Relaxed structures: P2/c ScTaO4(110) on C2221 Y3TaO7(100)

2 cells of ScTaO4(110) on 1 of Y3TaO7(100), with [1-10] along [001]; the film is strained by +2.7% and −0.4% in the plane and −0.9% along its normal. The learned potential PET-MAD placed the film on the substrate, for up to three pairs of terminations. DFT then relaxed up to 6 Å on each side of the interface, with the rest of the substrate held and the rest of the film rigid, and the same atoms of each slab alone.

The interface (150 O, 20 Sc, 30 Ta and 30 Y atoms), relaxed in r2SCAN+rVV10:
230
Lattice="7.4245 0 0 0 10.4666 0 0 0 51.2" pbc="T T F"
O 3.774 9.032 6.679
Y 2.032 7.79 6.922
Y 5.387 7.5 7.036
O 0.135 6.504 7.106
O 3.511 6.337 7.175
O 4.539 3.683 7.685
O 1.843 4.64 8.578
Ta 3.817 4.973 8.624
O 5.846 8.801 8.553
Y 3.717 10.335 8.6
O 1.893 1.14 8.692
O 5.585 5.987 8.738
O 1.731 8.833 8.694
Ta 0.07 5.366 8.778
O 5.502 1.006 8.979
Y 7.42 10.43 9.103
O 7.055 3.767 9.663
Y 1.805 2.714 10.209
O 3.789 3.909 10.288
O 0.275 6.437 10.258
O 3.564 6.517 10.258
Y 5.551 7.633 10.469
Y 5.457 2.421 10.61
Y 1.97 7.976 10.74
O 0.203 1.313 10.947
O 3.978 9.224 10.887
O 7.219 9.139 10.96
O 3.346 1.372 11.157
Y 3.68 5.197 12.213
Ta 0 0 12.444
Ta 3.712 0 12.429
O 5.568 0.704 12.437
O 5.568 3.781 12.437
O 1.856 3.882 12.437
O 5.568 6.585 12.437
O 1.856 6.686 12.437
O 1.856 9.762 12.437
Y 0 5.233 12.632
O 0.308 1.335 13.809
O 7.117 9.132 13.809
O 3.524 1.288 13.96
O 3.9 9.179 13.96
Y 5.622 2.433 14.172
Y 1.802 8.034 14.172
Y 1.91 2.801 14.428
Y 5.515 7.666 14.428
O 7.236 3.945 14.639
O 0.188 6.521 14.639
O 4.02 3.898 14.79
O 3.405 6.568 14.79
Y 3.712 0 15.968
O 5.568 1.351 16.163
O 1.856 1.453 16.163
O 1.856 4.529 16.163
Ta 0 5.233 16.17
Ta 3.712 5.233 16.155
O 5.568 5.938 16.163
O 5.568 9.014 16.163
O 1.856 9.116 16.163
Y 0 0 16.357
O 7.117 3.898 17.535
O 0.308 6.568 17.535
O 3.9 3.945 17.686
O 3.524 6.521 17.686
Y 1.802 2.801 17.897
Y 5.622 7.666 17.897
Y 5.515 2.433 18.153
Y 1.91 8.034 18.153
O 0.188 1.288 18.364
O 7.236 9.179 18.364
O 3.405 1.335 18.516
O 4.02 9.132 18.516
Y 3.712 5.233 19.693
O 1.808 6.624 19.829
Ta 0.013 0.025 19.886
Ta 3.704 0.006 19.884
O 5.575 0.659 19.894
O 5.618 6.567 19.868
O 1.854 9.727 19.88
O 1.898 3.825 19.992
O 5.5 3.751 19.961
Y 0.015 5.16 20.112
O 0.34 1.353 21.22
O 3.495 1.291 21.377
O 3.934 9.133 21.391
O 7.174 9.187 21.367
Y 1.792 7.979 21.52
Y 5.609 2.332 21.705
O 3.511 6.378 21.916
Y 5.601 7.655 21.866
Y 1.907 2.687 22.147
O 7.215 3.885 22.146
O 0.171 6.5 22.081
O 4.076 3.652 22.762
O 5.631 0.992 23.37
Ta 3.673 5.332 23.431
Y 3.739 10.338 23.404
O 1.934 8.756 23.519
O 1.866 1.114 23.624
O 1.845 4.738 23.551
Ta 7.359 5.123 23.619
O 5.53 5.971 23.594
Y 0.04 10.333 23.591
O 5.532 8.761 23.778
O 6.909 3.909 24.931
O 3.426 6.344 25.116
O 0.143 6.466 25.253
Y 5.57 7.529 25.503
Y 1.828 7.933 25.476
O 0.326 9.502 25.704
O 3.52 9.47 25.817
O 1.905 4.481 26.59
Sc 7.226 4.768 26.699
O 5.242 5.565 26.707
O 5.584 0.647 26.918
Ta 3.389 5.38 27.19
Ta 3.872 0.119 27.282
Sc 7.181 10.091 27.441
O 2.657 1.485 27.512
O 2.641 7.061 27.585
O 6.08 8.366 27.616
O 6.349 3.283 27.724
O 3.596 4.331 28.77
O 7.337 6.101 28.798
O 3.676 9.51 28.805
O 0.052 1.019 28.902
Sc 2.651 2.51 29.292
O 0.816 8.906 29.304
Ta 6.353 2.578 29.37
Ta 6.324 7.655 29.38
O 4.659 1.64 29.493
Sc 2.629 7.834 29.471
O 0.875 3.522 29.641
O 4.624 6.893 29.59
O 6.037 9.423 30.347
O 5.997 4.214 30.447
O 2.219 0.737 30.466
O 2.174 6.011 30.45
Ta 0.485 5.165 30.606
Ta 0.491 10.463 30.646
Sc 4.143 5.121 30.67
Sc 4.226 10.416 30.687
O 6.924 1.568 31.249
O 6.977 6.884 31.181
O 3.224 3.348 31.284
O 3.197 8.651 31.311
O 0.579 4.418 32.361
O 0.579 9.651 32.361
O 4.268 0.972 32.462
O 4.268 6.205 32.462
Ta 3.295 2.63 33.032
Sc 7.039 2.631 33.01
Ta 3.295 7.863 33.032
Sc 7.039 7.865 33.01
O 1.597 1.813 33.217
O 5.211 3.603 33.24
O 1.597 7.047 33.217
O 5.211 8.836 33.24
O 2.932 4.294 34.045
O 2.932 9.527 34.045
O 6.544 0.846 34.069
O 6.544 6.079 34.069
Sc 1.102 0.026 34.279
Ta 4.847 0.024 34.258
Sc 1.102 5.26 34.279
Ta 4.847 5.257 34.258
O 3.876 1.689 34.824
O 3.876 6.922 34.824
O 0.142 3.473 34.927
O 0.142 8.707 34.927
O 4.906 4.49 35.993
O 4.906 9.724 35.993
O 1.171 1.045 36.094
O 1.171 6.278 36.094
Sc 3.942 2.704 36.642
Sc 3.942 7.938 36.642
Ta 0.197 2.703 36.663
Ta 0.197 7.936 36.663
O 5.924 1.886 36.848
O 5.924 7.12 36.848
O 2.114 3.675 36.872
O 2.114 8.909 36.872
O 3.446 0.919 37.7
O 7.259 4.367 37.676
O 3.446 6.152 37.7
O 7.259 9.6 37.676
Ta 1.75 0.097 37.889
Sc 5.428 0.099 37.911
Ta 1.75 5.33 37.889
Sc 5.428 5.333 37.911
O 0.778 1.762 38.455
O 0.778 6.995 38.455
O 4.469 3.546 38.559
O 4.469 8.779 38.559
O 1.808 4.54 39.605
O 1.808 9.773 39.605
O 5.499 1.144 39.727
O 5.499 6.377 39.727
Sc 0.857 2.77 40.264
Ta 4.556 2.798 40.296
Sc 0.857 8.004 40.264
Ta 4.556 8.032 40.296
O 2.877 1.958 40.497
O 6.481 3.773 40.516
O 2.877 7.192 40.497
O 6.481 9.006 40.516
O 0.361 1.004 41.297
O 4.179 4.475 41.276
O 0.361 6.237 41.297
O 4.179 9.708 41.276
Sc 2.336 0.146 41.499
Ta 6.082 0.209 41.527
Sc 2.336 5.379 41.499
Ta 6.082 5.442 41.527
O 5.213 1.933 42.145
O 5.213 7.166 42.145
O 1.522 3.567 42.166
O 1.522 8.801 42.166
O 6.064 4.751 43.248
O 6.064 9.985 43.248
O 2.203 0.915 43.343
O 2.203 6.148 43.343
Ta 1.819 2.638 43.774
Ta 1.819 7.872 43.774
Sc 5.533 2.982 43.869
Sc 5.533 8.215 43.869
O 0.074 2.643 44.517
O 3.518 3.142 44.451
O 0.074 7.876 44.517
O 3.518 8.375 44.451

The strained slab of P2/c ScTaO4(110) alone (80 O, 20 Sc and 20 Ta atoms), relaxed in r2SCAN+rVV10:
120
Lattice="7.4245 0 0 0 10.4666 0 0 0 32" pbc="T T F"
O 4.946 0.064 6.94
O 4.946 5.296 6.939
O 1.505 4.796 7.013
O 1.505 10.03 7.013
Sc 6.918 4.964 7.583
Sc 6.918 10.198 7.583
Ta 3.206 0.067 7.684
Ta 3.206 5.3 7.684
O 2.82 1.787 8.129
O 2.821 7.019 8.129
O 6.388 3.2 8.217
O 6.388 8.434 8.217
O 7.228 0.777 9.317
O 3.502 4.385 9.296
O 7.228 6.011 9.317
O 3.501 9.619 9.296
Ta 6.371 2.509 9.941
Ta 6.371 7.742 9.941
Sc 2.692 2.568 9.966
Sc 2.692 7.801 9.966
O 4.665 1.718 10.171
O 0.846 3.472 10.187
O 4.665 6.951 10.171
O 0.847 8.706 10.187
O 5.964 4.179 10.949
O 5.964 9.412 10.949
O 2.143 0.759 10.969
O 2.143 5.992 10.969
Ta 0.466 5.148 11.165
Sc 4.166 5.18 11.199
Ta 0.466 10.381 11.165
Sc 4.166 10.414 11.199
O 6.955 1.576 11.738
O 6.955 6.809 11.738
O 3.217 3.408 11.858
O 3.217 8.641 11.858
O 0.563 4.404 12.903
O 0.563 9.637 12.903
O 4.252 0.958 13.004
O 4.252 6.192 13.004
Ta 3.279 2.616 13.573
Sc 7.024 2.618 13.552
Ta 3.279 7.849 13.573
Sc 7.024 7.851 13.552
O 1.581 1.8 13.758
O 5.195 3.589 13.782
O 1.581 7.033 13.758
O 5.195 8.822 13.782
O 6.528 0.833 14.61
O 2.916 4.28 14.586
O 6.528 6.066 14.61
O 2.916 9.514 14.586
Sc 1.086 0.013 14.821
Ta 4.831 0.011 14.8
Sc 1.086 5.246 14.821
Ta 4.831 5.244 14.8
O 3.86 1.675 15.366
O 3.86 6.909 15.366
O 0.126 3.46 15.469
O 0.126 8.693 15.469
O 4.89 4.477 16.534
O 4.89 9.71 16.534
O 1.155 1.031 16.635
O 1.155 6.264 16.635
Ta 0.181 2.689 17.205
Sc 3.926 2.691 17.183
Ta 0.181 7.922 17.205
Sc 3.926 7.924 17.183
O 5.908 1.873 17.39
O 2.098 3.662 17.413
O 5.908 7.106 17.39
O 2.098 8.895 17.413
O 3.43 0.905 18.242
O 7.243 4.353 18.218
O 3.43 6.139 18.242
O 7.243 9.586 18.218
Ta 1.734 0.084 18.431
Ta 1.734 5.317 18.431
Sc 5.413 0.086 18.453
Sc 5.413 5.319 18.453
O 0.763 1.748 18.997
O 0.763 6.982 18.997
O 4.453 3.532 19.1
O 4.453 8.766 19.1
O 1.792 4.526 20.146
O 1.792 9.76 20.146
O 5.484 1.13 20.268
O 5.484 6.363 20.268
Sc 0.841 2.757 20.805
Ta 4.54 2.785 20.838
Sc 0.841 7.99 20.805
Ta 4.54 8.018 20.838
O 2.861 1.945 21.039
O 2.861 7.178 21.039
O 6.465 3.759 21.057
O 6.465 8.992 21.057
O 0.346 0.99 21.839
O 4.163 4.461 21.818
O 0.346 6.223 21.839
O 4.163 9.695 21.818
Sc 2.32 0.132 22.041
Sc 2.32 5.366 22.041
Ta 6.067 0.195 22.069
Ta 6.067 5.428 22.069
O 5.197 1.919 22.687
O 1.507 3.554 22.707
O 5.197 7.153 22.687
O 1.507 8.787 22.707
O 6.048 4.738 23.79
O 6.048 9.971 23.79
O 2.187 0.901 23.885
O 2.187 6.135 23.885
Ta 1.803 2.625 24.316
Ta 1.803 7.858 24.316
Sc 5.517 2.968 24.411
Sc 5.517 8.201 24.411
O 3.502 3.128 24.992
O 3.502 8.362 24.992
O 0.059 2.629 25.059
O 0.059 7.863 25.059

The interface (150 O, 20 Sc, 30 Ta and 30 Y atoms), relaxed in r2SCAN+rVV10:
230
Lattice="7.4245 0 0 0 10.4666 0 0 0 50.4" pbc="T T F"
O 0.413 5.611 6.562
Y 1.815 3.129 6.774
O 3.755 4.042 6.852
Y 1.049 7.57 7.162
O 2.961 6.764 7.315
O 7.152 3.184 7.557
O 2.068 1.515 8.071
O 5.766 9.066 8.177
Ta 7.239 4.912 8.254
Ta 3.649 5.288 8.257
O 5.527 5.796 8.337
O 1.768 9.242 8.396
O 1.812 4.465 8.505
Y 3.767 0.017 8.671
Y 7.32 0.109 8.723
O 5.461 1.238 8.659
O 0.408 6.809 9.09
Y 5.638 7.654 9.838
O 3.895 3.985 9.873
O 3.587 6.558 9.948
Y 1.843 2.89 10.14
O 7.234 4.229 10.115
Y 5.589 2.62 10.298
Y 1.926 7.981 10.34
O 0.251 1.337 10.585
O 4.019 9.2 10.597
O 7.191 9.176 10.602
O 3.355 1.291 10.69
Y 3.76 5.263 11.861
Ta 0 0 12.105
Ta 3.712 0 12.09
O 5.568 0.704 12.098
O 5.568 3.781 12.098
O 1.856 3.882 12.098
O 5.568 6.585 12.098
O 1.856 6.686 12.098
O 1.856 9.762 12.098
Y 0 5.233 12.293
O 0.308 1.335 13.47
O 7.117 9.132 13.47
O 3.524 1.288 13.622
O 3.9 9.179 13.622
Y 5.622 2.433 13.833
Y 1.802 8.034 13.833
Y 1.91 2.801 14.089
Y 5.515 7.666 14.089
O 7.236 3.945 14.3
O 0.188 6.521 14.3
O 4.02 3.898 14.451
O 3.405 6.568 14.451
Y 3.712 0 15.629
O 5.568 1.351 15.823
O 1.856 1.453 15.823
O 1.856 4.529 15.823
Ta 0 5.233 15.831
Ta 3.712 5.233 15.816
O 5.568 5.938 15.823
O 5.568 9.014 15.823
O 1.856 9.116 15.823
Y 0 0 16.018
O 7.117 3.898 17.196
O 0.308 6.568 17.196
O 3.9 3.945 17.347
O 3.524 6.521 17.347
Y 1.802 2.801 17.558
Y 5.622 7.666 17.558
Y 5.515 2.433 17.814
Y 1.91 8.034 17.814
O 0.188 1.288 18.025
O 7.236 9.179 18.025
O 3.405 1.335 18.177
O 4.02 9.132 18.177
Y 3.712 5.233 19.354
O 5.532 3.77 19.535
O 5.608 6.546 19.491
O 1.77 6.628 19.468
Ta 3.709 10.452 19.533
O 5.577 0.731 19.594
O 1.864 3.812 19.593
O 1.855 9.729 19.556
Ta 0.011 10.452 19.568
Y 7.408 5.199 19.705
O 4.024 9.078 20.937
O 7.054 9.129 20.933
O 0.391 1.201 21.082
O 3.41 1.203 21.119
Y 5.583 2.444 21.292
Y 1.853 7.894 21.266
Y 1.897 2.874 21.54
Y 5.524 7.524 21.486
O 3.475 6.396 21.556
O 7.209 3.891 21.662
O 0.152 6.501 21.762
O 3.95 3.748 21.934
O 1.875 9.343 22.884
Y 3.853 10.284 22.897
O 1.747 4.63 23.078
O 5.48 5.906 23.122
Y 7.367 10.221 23.096
O 5.688 1.247 23.175
Ta 3.586 5.246 23.218
Ta 7.325 5.135 23.272
O 5.614 8.877 23.403
O 6.663 3.776 24.408
O 3.144 1.011 24.529
O 3.342 6.664 24.474
O 3.77 4.068 24.728
O 7.384 6.243 24.89
Y 5.008 2.357 25.02
Y 5.407 7.332 25.016
O 0.525 10.323 25.491
Sc 2.677 0.194 26.229
O 5.061 0.41 26.19
O 1.36 4.422 26.265
O 5.194 5.69 26.346
Sc 3.152 5.293 26.358
Ta 7.003 4.837 26.458
Ta 6.634 10.178 26.811
O 6.148 3.162 26.913
O 6.115 8.386 26.88
O 2.449 7.091 27.038
O 2.412 1.845 27.095
O 7.191 5.838 28.104
O 3.254 9.536 28.104
O 7.192 0.778 28.214
O 3.401 4.217 28.21
Ta 2.45 7.813 28.706
Ta 2.461 2.573 28.809
Sc 6.232 7.565 28.784
O 0.694 8.638 28.824
Sc 6.174 2.547 28.858
O 4.364 1.591 29.029
O 0.735 3.326 29.02
O 4.353 6.836 29.013
O 5.656 9.524 29.637
O 2.077 0.885 29.828
O 5.687 4.34 29.822
O 2.079 6.143 29.79
Sc 0.327 5.103 30.028
Ta 3.977 5.149 29.977
Ta 3.968 10.357 29.969
Sc 0.288 10.334 30.059
O 3.027 3.494 30.604
O 3.017 8.724 30.561
O 6.715 1.611 30.699
O 6.762 6.881 30.67
O 4.088 0.624 31.733
O 4.088 5.857 31.733
O 0.353 4.07 31.834
O 0.353 9.303 31.834
Sc 3.124 2.41 32.382
Ta 6.804 2.412 32.403
Sc 3.124 7.644 32.382
Ta 6.804 7.645 32.403
O 1.296 1.439 32.612
O 5.106 3.228 32.588
O 1.296 6.672 32.612
O 5.106 8.461 32.588
O 6.441 0.748 33.416
O 2.628 4.196 33.44
O 6.441 5.981 33.416
O 2.628 9.429 33.44
Ta 0.932 5.017 33.629
Ta 0.932 10.251 33.629
Sc 4.611 5.015 33.651
Sc 4.611 10.249 33.651
O 7.385 3.353 34.195
O 7.385 8.586 34.195
O 3.651 1.568 34.299
O 3.651 6.802 34.299
O 0.991 0.551 35.364
O 0.991 5.784 35.364
O 4.68 3.997 35.465
O 4.68 9.23 35.465
Sc 0.027 2.337 36.013
Ta 3.706 2.339 36.035
Sc 0.027 7.571 36.013
Ta 3.706 7.572 36.035
O 5.623 1.366 36.243
O 2.009 3.155 36.219
O 5.623 6.599 36.243
O 2.009 8.389 36.219
O 3.344 0.675 37.048
O 3.344 5.908 37.048
O 6.955 4.122 37.072
O 6.955 9.356 37.072
Sc 1.513 4.942 37.282
Ta 5.259 4.944 37.261
Sc 1.513 10.176 37.282
Ta 5.259 10.178 37.261
O 4.288 3.28 37.827
O 4.288 8.513 37.827
O 0.553 1.495 37.93
O 0.553 6.729 37.93
O 5.317 0.502 38.976
O 5.317 5.735 38.976
O 1.584 3.898 39.098
O 1.584 9.131 39.098
Sc 4.366 2.271 39.635
Sc 4.366 7.505 39.635
Ta 0.641 2.243 39.667
Ta 0.641 7.477 39.667
O 2.566 1.269 39.887
O 6.386 3.083 39.869
O 2.566 6.502 39.887
O 6.386 8.316 39.869
O 0.263 0.567 40.648
O 0.263 5.8 40.648
O 3.871 4.038 40.669
O 3.871 9.271 40.669
Ta 2.167 4.833 40.899
Sc 5.845 4.896 40.87
Ta 2.167 10.066 40.899
Sc 5.845 10.129 40.87
O 5.032 1.474 41.537
O 1.298 3.109 41.516
O 5.032 6.708 41.537
O 1.298 8.342 41.516
O 2.149 0.29 42.62
O 2.149 5.523 42.62
O 5.712 4.126 42.715
O 5.712 9.36 42.715
Ta 5.328 2.403 43.146
Ta 5.328 7.637 43.146
Sc 1.618 2.06 43.241
Sc 1.618 7.293 43.241
O 7.027 1.9 43.822
O 7.027 7.133 43.822
O 3.584 2.398 43.889
O 3.584 7.632 43.889
